Relaxed surfaces of Na2Bi (Immm)

Miller indices refer to the conventional cell with roughly a = 3.7 Å, b = 4.8 Å, c = 9.9 Å. A slab's termination, or an adsorbate's site, needn't be the most stable one. Unless it was free, the lattice is the bulk crystal's, which may come from another functional.

A (110) slab (3 Bi and 6 Na atoms), relaxed in r2SCAN:
9
Lattice="5.697 0 0 -2.4575 5.1397 0 0 0 20.5746" pbc="T T F"
Na 2.93 1.632 7.312
Na 0.209 3.347 7.312
Bi 3.192 5.065 7.547
Na 3.854 0.01 10.287
Bi 1.1 1.746 10.287
Na -1.653 3.481 10.287
Bi 2.248 3.566 13.027
Na 1.992 0.144 13.263
Na -0.729 1.859 13.263

A (110) slab with H added as an adsorbate (6 Bi, 1 H and 12 Na atoms), relaxed in r2SCAN with the first 12 atoms held:
19
Lattice="3.2395 5.1397 0 -8.1545 5.1397 0 0 0 20.5746" pbc="T T F"
Na 0.209 3.347 6.062
Na -5.225 6.772 6.062
Na 0.472 6.772 6.062
Na -2.248 8.487 6.062
Bi -2.505 5.065 6.297
Bi 3.192 5.065 6.297
Bi 1.1 1.746 9.037
Na -1.653 3.481 9.037
Na -4.3 5.15 9.037
Na 1.397 5.15 9.037
Bi -1.357 6.885 9.037
Na -4.111 8.621 9.037
Bi -3.331 3.753 11.817
Bi 2.443 3.876 11.89
Na -0.37 5.537 12.002
Na -3.001 7.191 12.002
Na -0.585 2.128 12.064
Na -5.983 5.526 12.06
H -6.477 7.797 13.074

A (110) slab (6 Bi and 12 Na atoms), relaxed in r2SCAN with the first 12 atoms held:
18
Lattice="3.2395 5.1397 0 -8.1545 5.1397 0 0 0 20.5746" pbc="T T F"
Na 0.209 3.347 6.062
Na -5.225 6.772 6.062
Na 0.472 6.772 6.062
Na -2.248 8.487 6.062
Bi -2.505 5.065 6.297
Bi 3.192 5.065 6.297
Bi 1.1 1.746 9.037
Na -1.653 3.481 9.037
Na -4.3 5.15 9.037
Na 1.397 5.15 9.037
Bi -1.357 6.885 9.037
Na -4.111 8.621 9.037
Bi -3.468 3.537 11.763
Bi 2.217 3.518 11.771
Na -0.74 1.834 11.989
Na -6.182 5.263 11.989
Na -0.476 5.268 11.987
Na -3.198 6.982 11.987

A (110) slab with CH3 added as an adsorbate (6 Bi, 1 C, 3 H and 12 Na atoms), relaxed in r2SCAN with the first 12 atoms held:
22
Lattice="3.2395 5.1397 0 -8.1545 5.1397 0 0 0 20.5746" pbc="T T F"
Na 0.209 3.347 6.062
Na -5.225 6.772 6.062
Na 0.472 6.772 6.062
Na -2.248 8.487 6.062
Bi -2.505 5.065 6.297
Bi 3.192 5.065 6.297
Bi 1.1 1.746 9.037
Na -1.653 3.481 9.037
Na -4.3 5.15 9.037
Na 1.397 5.15 9.037
Bi -1.357 6.885 9.037
Na -4.111 8.621 9.037
Bi -3.367 3.713 11.817
Na -0.642 2.059 11.934
Na -3.042 7.124 11.937
Na -6.057 5.423 12.007
Na -0.408 5.478 12.032
Bi -5.762 8.915 11.979
H 1.009 1.875 13.867
C -6.222 7.603 13.902
H -5.39 6.928 14.113
H 1.843 3.161 14.731
